Relaxed structures: Pa-3 ZnSe2(110) on F-43m CdSe(110)

1 cell of ZnSe2(110) on 2 of CdSe(110), with [001] along [001]; the film is strained by −2.7% and −2.7% in the plane and +2.2% along its normal. The learned potential PET-MAD placed the film on the substrate, for up to three pairs of terminations. DFT then relaxed up to 6 Å on each side of the interface, with the rest of the substrate held and the rest of the film rigid, and the same atoms of each slab alone.

The interface (22 Cd, 62 Se and 20 Zn atoms), relaxed in r2SCAN+rVV10:
104
Lattice="0 6.1109 0 -8.6421 0 0 0 0 60.48" pbc="T T F"
Se -6.476 1.693 7.492
Se -2.155 1.693 7.492
Cd -8.637 0.479 8.224
Cd -4.316 0.479 8.224
Cd -6.477 3.071 9.717
Cd -2.156 3.071 9.717
Se -8.639 4.598 9.887
Se -4.318 4.598 9.887
Cd -8.637 0.041 12.043
Cd -4.316 0.041 12.043
Se -6.477 1.574 11.954
Se -2.156 1.574 11.954
Cd -6.482 3.055 14.149
Cd -2.16 3.055 14.149
Se -4.321 4.583 14.149
Se 0 4.583 14.149
Cd -4.321 0 16.309
Cd 0 0 16.309
Se -6.482 1.528 16.309
Se -2.16 1.528 16.309
Cd -6.482 3.055 18.47
Cd -2.16 3.055 18.47
Se -4.321 4.583 18.47
Se 0 4.583 18.47
Cd -4.321 0 20.63
Cd 0 0 20.63
Se -6.482 1.528 20.63
Se -2.16 1.528 20.63
Cd -6.482 3.055 22.791
Cd -2.16 3.055 22.791
Se -4.321 4.583 22.791
Se 0 4.583 22.791
Cd -4.325 0.058 24.903
Se -6.508 1.529 24.943
Se -2.152 1.543 24.952
Cd -0.016 6.103 24.954
Se -4.329 4.603 27.022
Cd -6.449 3.084 27.083
Cd -2.186 3.083 27.116
Se 0 4.555 27.101
Se -2.286 1.473 29.201
Se -6.496 1.559 29.217
Cd -0.097 6.104 29.208
Cd -4.444 5.944 29.285
Se -2.424 4.382 30.636
Se -5.721 4.552 31.421
Zn -2.311 2.126 31.646
Zn -6.699 2.156 31.604
Se -7.753 5.734 31.717
Se -2.42 5.856 32.499
Se -0.202 2.772 32.845
Se -5.525 1.442 33.719
Zn -4.581 5.144 33.696
Se -3.585 2.762 33.821
Zn -0.302 5.132 33.887
Se -0.219 1.408 34.787
Se -6.709 4.462 35.103
Zn -6.728 2.106 36.075
Zn -2.401 2.059 36.068
Se -1.458 4.472 36.08
Se -3.395 5.807 36.055
Se -6.721 5.828 37.03
Se -4.555 2.773 37.358
Se -1.209 1.425 38.328
Se -7.922 2.763 38.328
Zn -4.564 5.152 38.328
Zn -0.242 5.151 38.329
Se -4.571 1.419 39.296
Se -2.408 4.475 39.631
Zn -6.722 2.094 40.596
Zn -2.403 2.096 40.599
Se -5.759 4.492 40.595
Se -7.691 5.808 40.6
Se -2.399 5.828 41.569
Se -0.234 2.773 41.896
Se -5.53 1.425 42.866
Se -3.6 2.763 42.867
Zn -4.563 5.151 42.867
Zn -0.242 5.152 42.867
Se -0.25 1.419 43.834
Se -6.729 4.475 44.169
Zn -6.724 2.096 45.137
Zn -2.401 2.094 45.135
Se -1.438 4.492 45.133
Se -3.37 5.808 45.139
Se -6.721 5.828 46.107
Se -4.555 2.773 46.434
Se -1.209 1.425 47.405
Se -7.922 2.763 47.405
Zn -4.564 5.152 47.405
Zn -0.242 5.151 47.405
Se -4.554 1.427 48.387
Se -2.398 4.471 48.642
Se -5.798 4.416 49.606
Se -7.678 5.814 49.574
Zn -2.441 2.255 49.842
Zn -6.638 2.016 49.919
Se -2.337 5.875 50.556
Se -0.163 2.703 51.233
Zn -4.508 5.23 51.533
Zn -0.209 5.219 51.67
Se -5.464 1.346 52.129
Se -3.635 2.888 52.055
Se -0.287 1.109 53.018

The strained slab of Pa-3 ZnSe2(110) alone (40 Se and 20 Zn atoms), relaxed in r2SCAN+rVV10:
60
Lattice="0 6.1109 0 -8.6421 0 0 0 0 35.84" pbc="T T F"
Se -2.442 4.189 6.623
Se -5.819 4.394 7.479
Se -7.663 5.934 7.573
Zn -2.459 2.196 7.998
Zn -6.778 2.172 8.132
Se -2.493 5.791 8.415
Se -0.303 2.826 9.083
Zn -4.658 5.07 9.691
Zn -0.174 5.323 9.79
Se -5.506 1.368 10.052
Se -3.617 2.76 10.099
Se -0.253 1.425 10.992
Se -6.735 4.49 11.254
Se -1.422 4.518 12.212
Se -3.389 5.797 12.216
Zn -6.747 2.129 12.294
Zn -2.389 2.079 12.332
Se -6.725 5.835 13.208
Se -4.56 2.78 13.535
Se -1.214 1.432 14.505
Se -7.926 2.77 14.505
Zn -4.568 5.159 14.505
Zn -0.247 5.159 14.506
Se -4.576 1.427 15.473
Se -2.413 4.483 15.808
Zn -6.727 2.101 16.774
Zn -2.408 2.103 16.776
Se -5.764 4.5 16.772
Se -7.696 5.815 16.777
Se -2.404 5.835 17.746
Se -0.239 2.78 18.073
Se -5.535 1.432 19.044
Se -3.605 2.77 19.044
Zn -4.568 5.159 19.044
Zn -0.247 5.159 19.044
Se -0.255 1.427 20.012
Se -6.734 4.483 20.346
Zn -6.729 2.103 21.315
Zn -2.406 2.101 21.312
Se -1.443 4.5 21.31
Se -3.375 5.815 21.316
Se -6.725 5.835 22.284
Se -4.56 2.78 22.612
Se -1.214 1.432 23.582
Se -7.926 2.77 23.582
Zn -4.568 5.159 23.582
Zn -0.247 5.159 23.582
Se -4.559 1.435 24.564
Se -2.403 4.478 24.819
Se -5.803 4.423 25.784
Se -7.682 5.821 25.751
Zn -2.445 2.262 26.019
Zn -6.643 2.023 26.096
Se -2.342 5.882 26.733
Se -0.168 2.711 27.41
Zn -4.512 5.237 27.71
Zn -0.214 5.226 27.847
Se -3.64 2.896 28.232
Se -5.469 1.354 28.306
Se -0.292 1.116 29.195
